Relaxed structures: BiOCl on PtSTe

In the stack, the two sheets are strained by up to about 3% to share a cell.

The stack (Bi20Cl20O20Pt12S12Te12), relaxed in r2SCAN+rVV10:
96
Lattice="7.6059 0 0 0 19.3823 0 0 0 25.5561" pbc="T T F"
S -0.001 2.165 7.007
S 3.802 2.165 7.007
S 1.902 5.394 7.008
S 5.705 5.394 7.008
S -0.001 8.624 7.007
S 3.802 8.624 7.007
S 1.903 11.854 7.006
S 5.706 11.854 7.006
S 3.802 15.085 7.004
S 7.605 15.085 7.004
S 1.903 18.316 7.006
S 5.706 18.316 7.006
Pt 0 0.003 8.21
Pt 3.803 0.003 8.21
Pt 1.902 3.233 8.213
Pt 5.705 3.233 8.213
Pt 0 6.464 8.216
Pt 3.803 6.464 8.216
Pt 1.901 9.694 8.211
Pt 5.704 9.694 8.211
Pt 0.001 12.926 8.208
Pt 3.803 12.926 8.208
Pt 1.901 16.154 8.204
Pt 5.704 16.154 8.204
Te 3.801 10.762 9.642
Te 7.604 10.762 9.642
Te 1.905 13.986 9.647
Te 5.708 13.986 9.647
Te 3.8 17.212 9.635
Te 7.603 17.212 9.635
Te 1.904 1.059 9.651
Te 5.707 1.059 9.651
Te 3.802 4.293 9.65
Te 7.604 4.293 9.65
Te 1.903 7.526 9.655
Te 5.706 7.526 9.655
Cl 0.308 2.109 13.226
Cl 4.111 2.109 13.226
Cl 0.309 5.987 13.228
Cl 4.112 5.987 13.228
Cl 0.312 9.854 13.238
Cl 4.115 9.854 13.238
Cl 0.305 13.737 13.228
Cl 4.108 13.737 13.228
Cl 0.315 17.619 13.245
Cl 4.118 17.619 13.245
Bi 2.211 0.171 14.624
Bi 6.014 0.171 14.624
Bi 2.212 4.047 14.624
Bi 6.015 4.047 14.624
Bi 2.211 7.922 14.622
Bi 6.014 7.922 14.622
Bi 2.212 11.799 14.625
Bi 6.015 11.799 14.625
Bi 2.212 15.675 14.626
Bi 6.014 15.675 14.626
O 0.309 0.171 15.904
O 4.112 0.171 15.904
O 2.211 2.109 15.884
O 6.014 2.109 15.884
O 0.31 4.047 15.903
O 4.113 4.047 15.903
O 2.211 5.983 15.885
O 6.014 5.983 15.885
O 0.31 7.922 15.905
O 4.113 7.922 15.905
O 2.211 9.862 15.885
O 6.013 9.862 15.885
O 0.31 11.8 15.903
O 4.113 11.8 15.903
O 2.211 13.738 15.885
O 6.014 13.738 15.885
O 0.31 15.675 15.904
O 4.113 15.675 15.904
O 2.211 17.612 15.885
O 6.014 17.612 15.885
Bi 0.31 2.109 17.172
Bi 4.113 2.109 17.172
Bi 0.31 5.985 17.172
Bi 4.113 5.985 17.172
Bi 0.31 9.86 17.171
Bi 4.113 9.86 17.171
Bi 0.31 13.737 17.172
Bi 4.113 13.737 17.172
Bi 0.31 17.615 17.171
Bi 4.113 17.615 17.171
Cl 2.211 0.17 18.555
Cl 6.014 0.17 18.555
Cl 2.212 4.046 18.555
Cl 6.015 4.046 18.555
Cl 2.211 7.922 18.556
Cl 6.014 7.922 18.556
Cl 2.212 11.8 18.555
Cl 6.015 11.8 18.555
Cl 2.211 15.675 18.555
Cl 6.014 15.675 18.555
